Relaxed point defects in La2Ti2O7 (Cmc21)

Each is one defect in a periodic cell, named by the atoms that it adds and removes. Nearby atoms may have rearranged, and its site needn't be the most stable one. Unless it was free, the lattice is the bulk crystal's, which may come from another functional.

O in place of one Ti atom (La16O57Ti15, charge +1, atomic moments summing to 0.9 μB), loosely relaxed in r2SCAN:
88
Lattice="7.8168 0 5.5811 -7.8168 0 5.5811 1.9542 -12.7962 0" pbc="T T T"
O 0.106 -7.275 0.974
O 3.703 -12.539 1.286
O 1.985 -5.266 1.398
O 0.336 -9.915 1.632
O 3.556 -9.867 1.628
O 1.945 -2.322 1.645
O -1.877 -2.376 1.723
La -1.94 -7.488 2.302
La 1.959 -8.045 2.398
O 2.392 -4.752 2.557
Ti -1.866 -4.105 2.636
La 3.844 -1.241 2.639
Ti 3.849 -11.275 2.741
Ti 0.006 -11.302 2.777
La 0.13 -1.426 2.824
O 1.936 -11.616 3.115
O -0.149 -3.817 3.101
O 2.244 -5.668 3.582
O 4.495 -3.353 3.715
O 3.982 -7.789 3.772
O -3.839 -7.576 3.798
O 5.804 -5.576 3.819
O -0.01 -7.512 3.853
O -1.987 -5.562 3.851
O 2.129 -0.351 4.082
O 5.617 -0.284 4.091
O -2.137 -0.221 4.062
O -0.135 -10.379 4.431
O -2.386 -2.931 4.447
O 3.971 -10.467 4.503
O 7.675 -10.453 4.492
O -3.807 -10.392 4.458
O -5.504 -3.02 4.466
O 5.674 -3.07 4.557
O 2.018 -3.161 4.853
La 7.781 -5.344 5.135
La -3.871 -5.095 5.09
La 0.078 -5.148 5.062
O -5.876 -8.858 5.24
O 1.932 -8.828 5.274
Ti 7.774 -8.675 5.312
Ti -3.913 -8.583 5.271
Ti -0.02 -8.58 5.329
Ti 3.916 -8.63 5.34
O -0.059 -1.375 5.419
La -1.995 -11.464 5.534
La 3.928 -4.927 5.525
Ti -1.977 -1.511 5.53
La 5.791 -11.523 5.575
La -5.829 -11.313 5.566
La 1.927 -11.334 5.584
Ti -5.867 -1.595 5.555
Ti 1.946 -1.6 5.629
O -1.981 -8.841 5.677
Ti 5.853 -1.319 5.685
O 5.853 -8.918 5.762
O -3.931 -1.122 5.806
O 3.889 -1.253 5.957
O -4.038 -7.173 6.513
O 3.863 -7.164 6.523
O 0.028 -7.2 6.552
O -1.944 -5.154 6.717
O 1.836 -5.243 6.73
O 6.003 -5.248 6.748
O 8.007 -12.574 6.793
O 0.145 -12.564 6.894
O 3.645 -12.544 6.872
O 3.569 -9.853 7.215
O 0.264 -9.848 7.192
O -1.932 -2.408 7.281
O 1.811 -2.368 7.426
La -2.011 -7.464 7.839
La 1.95 -7.695 7.978
O 3.867 -4.038 8.043
O 5.855 -11.475 8.127
O -1.991 -11.421 8.156
Ti 1.961 -4.184 8.193
Ti -1.782 -4.132 8.209
Ti 3.872 -11.273 8.311
Ti -0.01 -11.226 8.315
La -0.038 -1.215 8.376
La 3.864 -1.476 8.469
O 0.011 -3.906 8.598
O 1.904 -11.562 8.695
O -0.125 -7.595 9.445
O 1.965 -5.639 9.434
O 2.063 -0.229 9.634
O -0.042 -1.432 10.937

O in place of one Ti atom (La16O57Ti15, charge -1, atomic moments summing to 0.9 μB), loosely relaxed in r2SCAN:
88
Lattice="7.8168 0 5.5811 -7.8168 0 5.5811 1.9542 -12.7962 0" pbc="T T T"
O 0.101 -7.286 1.055
O 1.795 -5.174 1.057
O 0.348 -12.537 1.381
O 3.64 -12.493 1.41
O -1.745 -2.438 1.644
O 0.43 -9.859 1.666
O 3.5 -9.747 1.69
O 1.811 -2.35 1.755
La -1.951 -7.494 2.338
O 3.877 -3.931 2.374
Ti 1.944 -4.182 2.497
La 1.975 -7.747 2.57
Ti -1.92 -4.13 2.611
Ti 3.827 -11.139 2.739
La 4.024 -1.455 2.719
Ti 0.022 -11.257 2.775
La -0.049 -1.248 2.808
O 0.045 -3.871 3.091
O 1.984 -11.602 3.279
O 2.092 -5.553 3.807
O -2.019 -5.535 3.836
O 5.722 -5.548 3.819
O 4.043 -7.757 3.88
O -3.771 -7.636 3.878
O -0.093 -7.555 3.951
O -5.613 -0.236 4.122
O -2.365 -0.17 4.056
O 5.707 -0.218 4.063
O 2.158 -0.606 4.201
O -2.341 -2.903 4.339
O 5.506 -2.938 4.37
O -0.118 -10.408 4.529
O 7.672 -10.432 4.532
O 2.513 -2.826 4.453
O 4.012 -10.532 4.587
O -3.803 -10.417 4.566
O -5.491 -3.049 4.577
O 2.036 -1.717 5.05
La 0.021 -5.336 5.123
La 7.822 -5.349 5.063
O 1.953 -8.849 5.234
La -3.942 -5.044 5.27
O -0.261 -1.137 5.299
Ti 0.007 -8.67 5.419
Ti 3.925 -8.662 5.422
Ti 7.806 -8.68 5.416
Ti -3.903 -8.604 5.369
La 3.928 -5.06 5.404
La -5.867 -11.368 5.546
Ti -5.858 -1.575 5.537
Ti 5.88 -1.553 5.504
Ti -2.027 -1.504 5.48
La 5.858 -11.604 5.605
La -1.968 -11.549 5.561
La 1.946 -11.376 5.676
O -1.971 -8.877 5.806
O 5.855 -8.92 5.848
O -3.97 -1.17 5.978
O 4.166 -1.095 6.001
O -4.028 -7.157 6.586
O 3.829 -7.172 6.585
O 1.839 -5.086 6.607
O 0.108 -7.27 6.652
O -1.863 -5.258 6.706
O 6.019 -5.26 6.736
O 0.077 -12.552 6.924
O 3.735 -12.453 6.988
O -1.827 -2.413 7.215
O 0.291 -9.871 7.25
O 3.514 -9.765 7.291
O 1.852 -2.417 7.551
La -1.981 -7.486 7.892
O 3.937 -4.022 7.979
O 5.885 -11.264 8.115
Ti 1.944 -4.162 8.142
La 1.965 -7.812 8.168
Ti -1.934 -4.146 8.167
La 0.065 -1.25 8.215
O -2.039 -11.446 8.257
Ti 3.915 -11.207 8.34
La 3.86 -1.485 8.278
Ti -0.018 -11.284 8.371
O -0.039 -3.964 8.575
O 1.93 -11.563 8.702
O 2.03 -5.673 9.368
O -0.153 -7.585 9.528
O 1.948 -8.838 10.727
O 0.049 -1.344 10.886

La in place of one O atom (La17O55Ti16, charge +5), loosely relaxed in r2SCAN:
88
Lattice="7.8168 0 5.5811 -7.8168 0 5.5811 1.9542 -12.7962 0" pbc="T T T"
O 0.241 -7.306 1.207
O 0.2 -12.686 1.295
O 0.355 -9.971 1.582
O 3.52 -9.995 1.603
O 1.784 -2.395 1.754
La -1.969 -7.406 2.451
Ti -1.975 -4.132 2.619
La 3.923 -1.41 2.722
Ti 3.903 -11.353 2.763
Ti -0.017 -11.287 2.782
O 0.033 -4.014 2.79
La -0.053 -1.29 2.77
La 1.961 -8.275 2.901
Ti 1.975 -3.97 2.916
O 1.949 -11.628 3.116
O 2.017 -5.719 3.518
O -2.073 -5.416 3.935
O 5.886 -5.392 3.905
O -3.787 -7.745 3.981
O 2.183 -0.274 4.022
O 5.642 -0.128 4.048
O -0.142 -7.596 4.055
O 4.05 -7.582 4.052
O -2.207 -0.101 4.104
O 5.588 -2.788 4.25
O -1.985 -2.699 4.183
O 4.017 -10.391 4.421
O 7.679 -10.368 4.449
O -0.116 -10.349 4.418
O -3.792 -10.499 4.496
O 2.253 -3.023 4.459
O -5.823 -3.328 4.892
La 0.026 -5.427 5.126
O -5.858 -8.768 5.223
La 3.879 -5.349 5.233
O 1.968 -8.855 5.277
La 7.403 -4.029 5.339
O 0.05 -1.255 5.349
La -3.513 -4.05 5.372
Ti -3.805 -8.729 5.463
Ti -0.079 -8.692 5.532
Ti 3.954 -8.654 5.512
Ti 7.707 -8.665 5.463
Ti -1.839 -1.339 5.522
Ti 5.782 -1.35 5.495
La -1.956 -11.546 5.572
La 5.823 -11.458 5.569
La -5.872 -11.3 5.612
La 1.963 -11.318 5.591
Ti -5.885 -1.531 5.555
Ti 1.982 -1.457 5.603
La -5.847 -6.387 5.682
O -3.926 -1.456 5.745
O -1.954 -8.973 5.934
O 5.858 -8.91 5.921
O 3.899 -1.171 5.86
O 1.901 -5.013 6.551
O 0.11 -7.287 6.709
O 3.789 -7.251 6.704
O -1.828 -5.251 6.749
O -4.082 -12.674 6.788
O 0.152 -12.645 6.848
O 3.724 -12.588 6.806
O -4.102 -7.328 6.751
O 5.84 -5.264 6.762
O 6.053 -2.551 6.996
O -1.889 -2.493 7.037
O 0.361 -9.948 7.168
O 3.578 -9.934 7.2
O 1.892 -2.347 7.278
O -3.987 -3.966 7.876
La -1.941 -7.379 8.039
O -1.954 -11.48 8.09
O 5.849 -11.482 8.118
La 1.951 -8.032 8.141
Ti 1.957 -4.221 8.136
Ti -1.879 -4.115 8.163
Ti 3.887 -11.308 8.34
La 3.964 -1.367 8.293
La -0.002 -1.262 8.292
Ti -0.013 -11.273 8.37
O 3.874 -3.801 8.354
O 0.008 -3.758 8.534
O 1.95 -11.606 8.691
O 1.998 -5.763 9.149
O -0.091 -7.612 9.607
O 2.125 -0.409 9.567
O -0.027 -1.476 10.844

La in place of one O atom (La17O55Ti16, charge +6, atomic moments summing to 0.9 μB), loosely relaxed in r2SCAN:
88
Lattice="7.8168 0 5.5811 -7.8168 0 5.5811 1.9542 -12.7962 0" pbc="T T T"
O 0.246 -7.266 1.177
O 0.188 -12.681 1.288
O 3.557 -10.08 1.562
O 0.338 -9.957 1.59
O 1.802 -2.174 1.822
O 3.779 -3.957 2.273
La -1.972 -7.398 2.449
O 0.135 -4.016 2.417
Ti -2.076 -4.106 2.594
La 3.972 -1.394 2.741
Ti 3.907 -11.364 2.828
Ti -0.018 -11.276 2.789
La -0.116 -1.286 2.809
La 1.949 -8.282 2.888
Ti 1.982 -3.99 2.885
O 1.946 -11.628 3.118
O 1.983 -5.693 3.543
O -1.992 -5.4 3.896
O 5.89 -5.407 3.894
O -3.799 -7.709 4.004
O -0.143 -7.6 4.043
O 4.035 -7.575 4.038
O 2.169 -0.249 4.026
O -2.204 -0.113 4.101
O 5.694 -0.135 4.052
O 5.575 -2.802 4.245
O -1.854 -2.727 4.188
O -0.118 -10.361 4.431
O 4.019 -10.379 4.424
O 2.135 -3.01 4.427
O -3.792 -10.509 4.492
O 7.682 -10.37 4.459
O -5.839 -3.46 5.131
O -5.86 -8.793 5.238
La 0.039 -5.443 5.158
La 3.871 -5.366 5.191
O 1.962 -8.86 5.28
La 7.379 -4.069 5.416
La -3.453 -4.044 5.412
O 0.045 -1.198 5.393
Ti -3.804 -8.74 5.459
Ti -0.074 -8.689 5.52
Ti 3.951 -8.639 5.508
Ti 7.713 -8.643 5.458
Ti -5.88 -1.589 5.537
Ti 5.794 -1.361 5.489
Ti -1.846 -1.338 5.526
La -1.949 -11.528 5.594
La 5.83 -11.448 5.593
La -5.895 -11.291 5.602
La 1.957 -11.314 5.611
La -5.816 -6.372 5.644
Ti 1.977 -1.461 5.594
O -3.915 -1.523 5.692
O 3.894 -1.176 5.807
O -1.953 -8.972 5.922
O 5.857 -8.889 5.901
O 1.922 -4.989 6.53
O 0.111 -7.28 6.7
O 3.777 -7.249 6.699
O -4.044 -12.737 6.795
O 3.754 -12.583 6.826
O -4.117 -7.366 6.768
O -1.818 -5.257 6.768
O 5.745 -5.261 6.765
O 0.113 -12.652 6.852
O -1.89 -2.501 7.048
O 5.984 -2.53 7.025
O 0.341 -9.947 7.168
O 3.592 -9.923 7.193
O 1.905 -2.344 7.273
La -1.941 -7.392 8.039
O -1.951 -11.494 8.13
O 5.851 -11.476 8.138
La 1.949 -8.05 8.135
Ti 1.942 -4.229 8.115
Ti -1.811 -4.107 8.183
Ti 3.883 -11.293 8.335
La 3.952 -1.313 8.264
La 0.005 -1.241 8.287
Ti -0.015 -11.266 8.379
O 3.86 -3.771 8.439
O 0.039 -3.757 8.55
O 1.954 -11.591 8.671
O 1.995 -5.768 9.102
O -0.076 -7.608 9.59
O 2.098 -0.453 9.581
O -0.024 -1.542 10.859

La in place of one Ti atom (La17O56Ti15, charge -1), relaxed in r2SCAN:
88
Lattice="7.8168 0 5.5811 -7.8168 0 5.5811 1.9542 -12.7962 0" pbc="T T T"
O -0.05 -7.303 1.046
O 0.207 -12.552 1.371
O 0.327 -9.869 1.647
O 3.554 -9.757 1.734
O -1.88 -2.357 1.702
O 1.802 -1.964 1.861
La -2.018 -7.509 2.29
La 1.835 -4.192 2.257
La 1.977 -7.776 2.384
O 4.084 -3.915 2.522
Ti -1.997 -4.137 2.554
Ti -0.012 -11.246 2.773
Ti 3.888 -11.215 2.759
La 3.956 -1.463 2.905
La -0.105 -1.203 2.901
O 1.957 -11.566 3.168
O -0.24 -3.759 3.16
O -2.04 -5.597 3.734
O 5.855 -5.573 3.736
O 1.994 -5.847 3.816
O -3.817 -7.656 3.898
O -0.154 -7.64 3.9
O 4.056 -7.635 3.866
O -5.614 -0.313 4.084
O -2.192 -0.206 4.136
O 2.177 -0.202 4.135
O 5.636 -0.18 4.125
O -3.796 -10.449 4.541
O -0.092 -10.436 4.519
O 4.006 -10.411 4.536
O 7.696 -10.415 4.516
O -2.403 -2.883 4.481
O 2.392 -2.916 4.542
O 5.617 -2.873 4.455
O -5.658 -3.134 4.935
La -0.006 -5.385 5.052
La -3.952 -5.224 5.081
La 3.889 -5.137 5.09
O 1.96 -8.864 5.269
O -5.857 -8.828 5.31
Ti 3.899 -8.609 5.341
Ti -3.871 -8.652 5.394
Ti -0.001 -8.674 5.365
Ti 7.77 -8.677 5.41
O -0.001 -1.345 5.379
La -1.949 -11.533 5.607
La 5.836 -11.51 5.581
La -5.879 -11.314 5.636
La 1.965 -11.335 5.622
Ti -5.859 -1.485 5.633
Ti -2.021 -1.535 5.588
Ti 1.976 -1.516 5.566
Ti 5.872 -1.5 5.573
O -1.924 -8.971 5.806
O 5.83 -8.933 5.788
O -3.906 -1.159 6.032
O 3.92 -1.139 5.963
O -5.877 -5.776 6.318
O 1.864 -5.006 6.463
O 0.123 -7.28 6.61
O -3.824 -7.237 6.579
O 3.795 -7.169 6.564
O -1.829 -5.251 6.625
O 5.97 -5.168 6.648
O -4.07 -12.349 6.811
O 0.227 -12.553 6.936
O 3.69 -12.526 6.918
O 0.377 -9.876 7.264
O 3.562 -9.835 7.301
O -1.78 -2.363 7.291
O 1.869 -2.322 7.36
La -1.916 -7.551 7.889
Ti 1.928 -4.205 8.015
La 1.97 -7.908 8.081
Ti -1.878 -4.172 8.073
O -1.947 -11.359 8.18
O 5.859 -11.389 8.171
O 3.848 -3.924 8.188
Ti 0.007 -11.278 8.363
Ti 3.882 -11.262 8.371
La 3.916 -1.439 8.38
La 0.012 -1.266 8.401
O 0.058 -3.875 8.541
O 1.968 -11.599 8.785
O 1.993 -5.713 9.124
O -0.084 -7.623 9.5
La 0.057 -5.389 10.559
O 0 -1.259 10.969

Ti in place of one O atom (La16O55Ti17, charge +2), loosely relaxed in r2SCAN:
88
Lattice="7.8168 0 5.5811 -7.8168 0 5.5811 1.9542 -12.7962 0" pbc="T T T"
La 1.975 -11.366 0.185
Ti 0.653 -3.066 0.377
O 0.069 -1.099 0.465
O 0.111 -7.264 1.034
O 0.345 -9.879 1.685
O 3.619 -9.863 1.702
O -2.048 -2.305 1.83
O 0.006 -3.786 2.308
La -1.945 -7.512 2.377
Ti -1.948 -4.139 2.458
La 1.936 -7.943 2.587
Ti 2.029 -4.077 2.628
Ti 0.011 -11.304 2.815
Ti 3.916 -11.282 2.845
La 3.949 -1.228 2.782
O 1.957 -11.702 2.889
O -1.947 -11.279 2.866
O 3.904 -3.759 2.9
O 5.885 -11.331 2.993
La -0.045 -1.38 3.041
O 1.886 -5.627 3.624
O 5.777 -5.588 3.669
O -1.872 -5.5 3.726
O -0.093 -7.584 3.938
O -3.828 -7.549 3.932
O 3.982 -7.623 3.97
O -2.119 -0.238 4.118
O 2.063 -0.228 4.078
O 1.645 -2.896 4.309
O -3.934 -10.392 4.532
O 0.049 -10.392 4.531
O -1.575 -2.927 4.507
O 7.87 -10.523 4.6
O 3.851 -10.423 4.558
O 6.636 -2.985 4.831
La 7.701 -5.58 4.952
La -3.951 -5.242 5.029
La 3.869 -5.356 5.095
La -0.007 -5.14 5.203
O -5.875 -8.836 5.312
O 1.933 -8.751 5.413
Ti -3.972 -8.608 5.396
Ti 0 -8.589 5.422
La -1.916 -11.373 5.514
Ti 7.812 -8.754 5.452
Ti 3.902 -8.674 5.466
Ti 1.963 -1.524 5.543
O 3.939 -1.537 5.511
La 5.838 -11.471 5.574
Ti -1.929 -1.536 5.607
Ti -5.711 -1.257 5.641
O -1.978 -8.904 5.746
O -3.859 -1.604 5.705
Ti 5.891 -1.48 5.65
O 0.018 -1.069 5.749
La 1.942 -11.36 5.763
O 5.863 -8.979 5.807
O -5.893 -4.546 6.394
O 2.015 -5.129 6.54
O -4.098 -7.191 6.63
O 5.788 -5.278 6.628
O -2.081 -5.219 6.573
O 0.01 -7.174 6.653
O 3.852 -7.247 6.66
O 4.108 -12.598 6.885
O -3.622 -12.544 6.926
O -0.193 -12.532 6.908
O 7.648 -12.549 6.865
O 3.574 -9.886 7.242
O 1.944 -2.419 7.227
O 0.259 -9.855 7.288
O -1.904 -2.347 7.399
La -2.039 -7.625 7.883
Ti -1.936 -4.184 8.011
La 1.933 -7.85 8.056
Ti 1.948 -4.207 8.069
O -0.035 -4.105 8.078
La 3.845 -1.347 8.345
O 1.954 -11.705 8.438
Ti 0.027 -11.283 8.394
Ti 3.906 -11.282 8.406
La 0.06 -1.432 8.447
O 3.888 -3.905 8.453
O 1.905 -5.685 9.262
O -0.178 -7.733 9.508
O 2.044 -0.138 9.64
O -1.941 -0.364 9.668
O 1.661 -2.795 9.891

Ti in place of one O atom (La16O55Ti17, charge +4), loosely relaxed in r2SCAN:
88
Lattice="7.8168 0 5.5811 -7.8168 0 5.5811 1.9542 -12.7962 0" pbc="T T T"
O -0.053 -7.2 1.036
O 1.961 -5.225 1.101
O 0.332 -9.873 1.61
O 3.564 -9.861 1.607
O -1.848 -2.396 1.673
O 1.871 -2.418 1.658
La 1.951 -7.726 2.215
La -2.022 -7.387 2.332
Ti 1.947 -4.193 2.578
Ti -1.908 -4.135 2.594
O -1.952 -11.309 2.678
Ti 0.006 -11.266 2.741
Ti 3.895 -11.256 2.73
La 3.888 -1.325 2.658
O 0.021 -3.924 2.835
O 3.898 -3.785 2.815
La 0.03 -1.332 2.782
O 1.95 -11.69 3.004
O -1.835 -5.551 3.839
O 5.683 -5.526 3.848
O 2.007 -5.551 3.916
O -3.747 -7.591 3.959
O -5.622 -0.233 4.045
O 0.507 -7.703 4.139
O 3.421 -7.75 4.136
O -2.179 -0.23 4.054
O 2.199 -0.225 4.087
O 5.597 -0.218 4.075
O -1.984 -2.949 4.416
O 1.884 -2.933 4.431
O 6.036 -2.925 4.415
O -3.882 -10.383 4.455
O 0.029 -10.423 4.522
O 3.876 -10.447 4.529
O 7.795 -10.379 4.459
La -3.909 -5.269 5.125
La 7.804 -5.25 5.114
O -5.867 -8.717 5.316
La -0.102 -4.455 5.284
La 4.004 -4.308 5.279
Ti -3.83 -8.669 5.435
Ti 7.752 -8.665 5.435
Ti 1.995 -6.91 5.358
La -1.984 -11.574 5.464
La 5.888 -11.562 5.493
Ti -0.049 -8.788 5.516
Ti 3.966 -8.831 5.521
Ti -5.867 -1.576 5.521
Ti -1.995 -1.487 5.522
Ti 1.951 -1.489 5.545
Ti 5.915 -1.465 5.544
O -0.018 -1.233 5.459
O 7.839 -1.123 5.497
La 1.946 -11.496 5.623
La -5.854 -11.337 5.626
O 3.931 -1.595 5.733
O -1.922 -8.905 5.831
O 5.833 -8.931 5.823
O -3.929 -1.362 5.751
O 1.987 -5.106 6.45
O 0.454 -7.257 6.626
O 3.474 -7.306 6.641
O -3.866 -7.204 6.617
O -1.959 -5.236 6.709
O 5.829 -5.214 6.704
O -0.026 -12.581 6.841
O 3.954 -12.623 6.841
O 7.804 -12.566 6.829
O -3.913 -12.56 6.879
O 0.415 -9.906 7.185
O 3.488 -9.95 7.171
O 1.835 -2.453 7.236
O -1.841 -2.411 7.232
La -1.918 -7.393 7.949
Ti 1.941 -4.286 8.116
Ti -1.977 -4.136 8.173
O 3.902 -3.947 8.238
O -1.954 -11.299 8.264
Ti 0.007 -11.315 8.325
Ti 3.902 -11.35 8.335
O 0 -4.109 8.263
La 3.892 -1.448 8.301
La 1.95 -8.125 8.407
La 0.024 -1.453 8.471
O 1.953 -11.749 8.628
O 1.976 -5.701 9.311
O -0.169 -7.576 9.542
O 1.872 -2.955 9.937

Ti in place of one O atom (La16O55Ti17, charge +6), loosely relaxed in r2SCAN:
88
Lattice="7.8168 0 5.5811 -7.8168 0 5.5811 1.9542 -12.7962 0" pbc="T T T"
O -0.02 -7.264 1.098
O 1.885 -5.262 1.153
O 0.311 -9.902 1.564
O 3.578 -9.871 1.58
O 1.855 -2.446 1.609
La 1.971 -7.816 2.242
La -1.965 -7.348 2.437
O 3.89 -3.946 2.549
Ti 1.97 -4.172 2.572
Ti -1.872 -4.128 2.644
Ti -0.004 -11.272 2.724
Ti 3.895 -11.27 2.712
La 3.899 -1.446 2.736
La 0.02 -1.261 2.667
O 0.015 -3.772 2.974
O 1.934 -11.603 3.079
O -1.805 -5.512 3.901
O 5.67 -5.506 3.931
O -3.737 -7.564 3.989
O 1.93 -5.535 3.989
O -5.624 -0.197 4.038
O -2.197 -0.214 4.043
O 5.608 -0.139 4.043
O 2.181 -0.173 4.063
O 3.405 -7.729 4.203
O 0.703 -7.89 4.268
O 5.642 -2.806 4.3
O -3.804 -10.336 4.393
O 7.71 -10.328 4.389
O -2.265 -2.946 4.375
O 2.22 -2.895 4.38
O -0.105 -10.41 4.481
O 3.942 -10.378 4.487
La 7.838 -5.31 5.157
O -5.858 -8.744 5.316
La -3.871 -5.185 5.277
O -0.022 -1.432 5.251
Ti 7.778 -8.668 5.445
Ti -3.851 -8.641 5.435
Ti 1.928 -6.806 5.366
La 4.035 -4.382 5.409
La -0.105 -4.194 5.372
La -2.018 -11.599 5.503
La 1.936 -11.562 5.532
La 5.886 -11.586 5.513
Ti -5.853 -1.583 5.494
Ti -2.037 -1.485 5.486
Ti 1.978 -1.471 5.517
Ti 5.906 -1.441 5.539
La -5.851 -11.333 5.564
Ti -0.147 -8.869 5.638
Ti 4.053 -8.834 5.57
O 5.834 -8.846 5.831
O -1.938 -8.856 5.888
O 3.912 -1.292 5.862
O -3.934 -1.244 5.866
O 1.859 -5.126 6.482
O 0.52 -7.37 6.647
O 3.359 -7.324 6.622
O -3.884 -7.193 6.648
O 3.711 -12.644 6.843
O 7.991 -12.581 6.813
O -1.816 -5.308 6.794
O 5.918 -5.266 6.779
O 0.164 -12.665 6.858
O -4.093 -12.572 6.863
O 0.483 -9.966 7.07
O 3.456 -9.932 7.086
O -1.756 -2.518 7.112
O 1.767 -2.495 7.14
O 5.959 -2.44 7.156
O 3.895 -3.999 8.021
O -1.944 -11.38 8.094
O 5.838 -11.413 8.076
La -2.007 -7.382 8.076
Ti 1.965 -4.286 8.177
Ti -1.948 -4.15 8.218
Ti 0.001 -11.374 8.333
Ti 3.894 -11.35 8.318
La 3.88 -1.508 8.328
La 1.961 -8.12 8.445
La 0.014 -1.377 8.369
O 0.008 -4.011 8.508
O 1.955 -11.636 8.683
O 2.034 -5.682 9.357
O -0.148 -7.542 9.582
O 2.18 -2.932 9.89
O 0.01 -1.283 10.918

Ti in place of one O atom (La16O55Ti17, charge +3, atomic moments summing to 0.8 μB), loosely relaxed in r2SCAN:
88
Lattice="7.8168 0 5.5811 -7.8168 0 5.5811 1.9542 -12.7962 0" pbc="T T T"
La 1.975 -11.364 0.181
Ti 0.596 -3.087 0.407
O 0.071 -1.104 0.446
O 0.116 -7.265 1.021
O 0.337 -9.88 1.681
O 3.655 -9.885 1.689
O -2.043 -2.302 1.83
O 0.029 -3.732 2.291
La -1.932 -7.499 2.376
Ti -1.981 -4.131 2.474
La 1.939 -7.959 2.569
Ti 2.024 -4.094 2.662
Ti 0.001 -11.291 2.813
La 3.959 -1.221 2.796
O 1.965 -11.694 2.882
O -1.943 -11.293 2.866
Ti 3.918 -11.278 2.857
O 3.896 -3.766 2.894
O 5.882 -11.341 2.991
La -0.067 -1.352 3.057
O 1.891 -5.631 3.612
O 5.774 -5.593 3.668
O -1.872 -5.489 3.732
O -0.077 -7.569 3.936
O -3.829 -7.547 3.922
O 3.976 -7.62 3.964
O -2.113 -0.242 4.127
O 2.058 -0.221 4.089
O 1.659 -2.88 4.279
O -3.924 -10.403 4.53
O 0.057 -10.388 4.522
O 3.848 -10.418 4.549
O -1.583 -2.924 4.507
O 7.865 -10.528 4.6
O 6.635 -2.984 4.837
La 7.708 -5.6 4.919
La -3.962 -5.236 5.042
La 3.887 -5.356 5.109
La -0.026 -5.154 5.229
O -5.87 -8.85 5.319
O 1.938 -8.753 5.424
Ti 7.813 -8.757 5.445
Ti -3.966 -8.608 5.379
Ti 0.012 -8.58 5.414
La -1.897 -11.342 5.537
Ti 3.909 -8.665 5.46
Ti 1.963 -1.515 5.548
O 3.937 -1.532 5.521
La 5.835 -11.464 5.581
Ti -1.925 -1.537 5.612
Ti -5.7 -1.242 5.621
O -1.971 -8.895 5.729
O -3.876 -1.605 5.712
Ti 5.887 -1.472 5.653
O 0.015 -1.078 5.746
La 1.943 -11.356 5.767
O 5.865 -8.978 5.8
O -5.909 -4.526 6.41
O 2.016 -5.126 6.53
O -4.101 -7.2 6.622
O 5.804 -5.258 6.635
O -2.088 -5.226 6.575
O 0.011 -7.175 6.652
O 3.862 -7.244 6.657
O -3.617 -12.593 6.931
O 4.104 -12.602 6.889
O 7.657 -12.555 6.867
O -0.192 -12.539 6.913
O 3.581 -9.891 7.24
O 1.938 -2.418 7.23
O 0.25 -9.865 7.279
O -1.909 -2.353 7.398
La -2.041 -7.638 7.88
La 1.94 -7.857 8.047
Ti -1.945 -4.19 8.011
Ti 1.938 -4.211 8.056
O -0.037 -4.11 8.076
La 3.852 -1.334 8.331
O 1.956 -11.705 8.448
Ti 0.03 -11.285 8.396
Ti 3.901 -11.275 8.403
O 3.889 -3.9 8.446
La 0.053 -1.442 8.463
O 1.912 -5.684 9.255
O -0.169 -7.74 9.497
O 2.046 -0.157 9.645
O -1.951 -0.368 9.665
O 1.637 -2.795 9.936

Ti in place of one O atom (La16O55Ti17, charge +5, atomic moments summing to 0.8 μB), loosely relaxed in r2SCAN:
88
Lattice="7.8168 0 5.5811 -7.8168 0 5.5811 1.9542 -12.7962 0" pbc="T T T"
O -0.028 -7.254 1.074
O 1.884 -5.262 1.138
O 0.189 -12.578 1.24
O 3.719 -12.567 1.285
O 0.309 -9.896 1.568
O 3.581 -9.863 1.594
O -1.86 -2.418 1.602
O 1.863 -2.439 1.623
La 1.96 -7.763 2.243
La -1.956 -7.354 2.438
O 3.9 -3.951 2.528
Ti 1.982 -4.195 2.584
Ti -1.877 -4.119 2.63
Ti 0.001 -11.276 2.719
Ti 3.894 -11.263 2.722
La 0.027 -1.259 2.673
La 3.904 -1.454 2.75
O 0.017 -3.775 2.97
O 1.939 -11.604 3.081
O -1.829 -5.495 3.893
O 5.679 -5.527 3.907
O -3.731 -7.57 3.991
O 1.963 -5.533 3.956
O -5.618 -0.206 4.055
O -2.195 -0.216 4.053
O 2.183 -0.184 4.069
O 5.604 -0.159 4.06
O 0.51 -7.763 4.185
O 3.373 -7.747 4.18
O 5.619 -2.83 4.323
O -3.8 -10.345 4.409
O 7.708 -10.34 4.401
O -2.275 -2.949 4.385
O 2.245 -2.9 4.393
O -0.079 -10.419 4.476
O 3.946 -10.395 4.5
La 7.841 -5.313 5.142
O -0.018 -1.455 5.242
O -5.855 -8.744 5.31
La -3.876 -5.173 5.272
La -0.091 -4.207 5.347
Ti 7.755 -8.674 5.442
Ti -3.846 -8.642 5.445
Ti 1.902 -6.869 5.37
La 4.021 -4.443 5.391
La -2.01 -11.593 5.516
La 5.881 -11.576 5.518
La 1.939 -11.52 5.546
Ti -5.848 -1.584 5.505
Ti -2.026 -1.488 5.493
Ti 1.978 -1.474 5.524
Ti 5.895 -1.446 5.538
La -5.849 -11.326 5.578
Ti -0.128 -8.838 5.568
Ti 4.012 -8.802 5.563
O 5.827 -8.856 5.833
O -1.933 -8.877 5.877
O 3.908 -1.272 5.886
O -3.924 -1.239 5.881
O 1.844 -5.137 6.486
O 3.427 -7.284 6.64
O -3.871 -7.185 6.646
O 0.485 -7.39 6.67
O -1.802 -5.292 6.772
O 5.931 -5.248 6.764
O 0.189 -12.674 6.868
O 3.695 -12.645 6.854
O 0.451 -9.985 7.088
O 3.466 -9.934 7.122
O -1.754 -2.513 7.128
O 1.766 -2.493 7.154
La -1.941 -7.388 8.011
O 3.893 -4 8.002
O -1.945 -11.394 8.096
O 5.844 -11.421 8.081
Ti 1.966 -4.288 8.159
Ti -1.944 -4.154 8.212
Ti 0.008 -11.354 8.32
Ti 3.892 -11.345 8.323
La 3.874 -1.509 8.342
La 1.981 -8.121 8.439
La 0.014 -1.365 8.371
O 0.008 -4.006 8.521
O 1.956 -11.642 8.713
O 2.037 -5.684 9.35
O -0.138 -7.554 9.568
O 2.203 -2.937 9.905
O 0.009 -1.308 10.917
